Relaxed structures: Re(0001) on MgWO4(010) (wolframite structure)

The metal film is strained to fit the substrate, and the learned potential PET-MAD placed it. DFT then relaxed the substrate's upper half and the film's two nearest planes, with the rest of the film rigid.

The substrate's slab alone (12 Mg, 48 O and 12 W atoms), relaxed in r2SCAN+rVV10:
72
Lattice="-4.9106 0 0 0.1146 -14.0048 0 0 0 29.778" pbc="T T F"
O -1.988 -12.786 5.506
O -0.251 -10.532 5.5
O -2.027 -8.118 5.506
O -0.289 -5.864 5.5
O -2.065 -3.45 5.506
O -0.328 -1.196 5.5
Mg -3.555 -13.993 6.029
Mg -3.593 -9.325 6.029
Mg -3.631 -4.656 6.029
W -1.121 -11.654 6.571
W -1.159 -6.986 6.571
W -1.197 -2.318 6.571
O -4.522 -12.694 7.076
O -2.636 -10.632 7.076
O -4.56 -8.025 7.076
O -2.674 -5.964 7.076
O -4.599 -3.357 7.076
O -2.712 -1.295 7.076
O -2.054 -12.688 8.265
O -0.205 -10.649 8.261
O -2.093 -8.019 8.265
O -0.244 -5.981 8.261
O -2.131 -3.351 8.265
O -0.282 -1.312 8.261
W -3.584 -11.673 8.715
W -3.622 -7.005 8.715
W -3.661 -2.337 8.715
Mg -1.151 -9.337 9.537
Mg -1.189 -4.668 9.537
Mg -1.228 0 9.537
O -4.32 -12.871 9.818
O -2.855 -10.47 9.818
O -4.358 -8.203 9.818
O -2.893 -5.802 9.818
O -4.396 -3.535 9.818
O -2.931 -1.134 9.818
O -1.865 -12.871 11.195
O -0.4 -10.47 11.195
O -1.903 -8.203 11.195
O -0.438 -5.802 11.195
O -1.941 -3.535 11.195
O -0.476 -1.133 11.195
Mg -3.607 -9.337 11.476
Mg -3.645 -4.668 11.476
Mg -3.683 0 11.476
W -1.133 -11.669 12.298
W -1.171 -7.001 12.298
W -1.209 -2.333 12.298
O -4.512 -12.692 12.75
O -2.663 -10.652 12.748
O -4.55 -8.023 12.75
O -2.701 -5.984 12.748
O -4.589 -3.355 12.75
O -2.739 -1.316 12.748
O -2.079 -12.705 13.937
O -0.191 -10.645 13.936
O -2.118 -8.037 13.937
O -0.229 -5.976 13.936
O -2.156 -3.369 13.937
O -0.267 -1.308 13.936
W -3.592 -11.679 14.442
W -3.63 -7.011 14.442
W -3.668 -2.343 14.442
Mg -1.157 -9.343 14.98
Mg -1.195 -4.675 14.98
Mg -1.233 -0.006 14.98
O -4.461 -12.803 15.508
O -2.724 -10.55 15.505
O -4.499 -8.135 15.508
O -2.762 -5.882 15.505
O -4.538 -3.467 15.508
O -2.8 -1.213 15.505

The strained film alone (40 Re atoms), relaxed in r2SCAN+rVV10:
40
Lattice="-4.9106 0 0 0.1146 -14.0048 0 0 0 29.778" pbc="T T F"
Re -4.196 -12.826 17.937
Re -1.752 -11.426 17.937
Re -4.219 -10.025 17.937
Re -1.775 -8.625 17.937
Re -4.242 -7.224 17.937
Re -1.798 -5.824 17.937
Re -4.265 -4.423 17.937
Re -1.821 -3.023 17.937
Re -4.288 -1.622 17.937
Re -1.844 -0.222 17.937
Re -0.929 -12.825 19.989
Re -3.395 -11.425 19.989
Re -0.952 -10.024 19.989
Re -3.418 -8.623 19.989
Re -0.974 -7.223 19.989
Re -3.441 -5.823 19.989
Re -0.997 -4.422 19.989
Re -3.464 -3.022 19.989
Re -1.02 -1.621 19.989
Re -3.487 -0.221 19.989
Re -4.188 -12.836 22.242
Re -1.744 -11.435 22.242
Re -4.211 -10.035 22.242
Re -1.767 -8.634 22.242
Re -4.234 -7.234 22.242
Re -1.79 -5.833 22.242
Re -4.257 -4.433 22.242
Re -1.813 -3.032 22.242
Re -4.28 -1.632 22.242
Re -1.836 -0.231 22.242
Re -0.915 -12.836 24.467
Re -3.381 -11.435 24.467
Re -0.937 -10.035 24.467
Re -3.404 -8.634 24.467
Re -0.96 -7.234 24.467
Re -3.427 -5.833 24.467
Re -0.983 -4.433 24.467
Re -3.45 -3.032 24.467
Re -1.006 -1.632 24.467
Re -3.473 -0.232 24.467
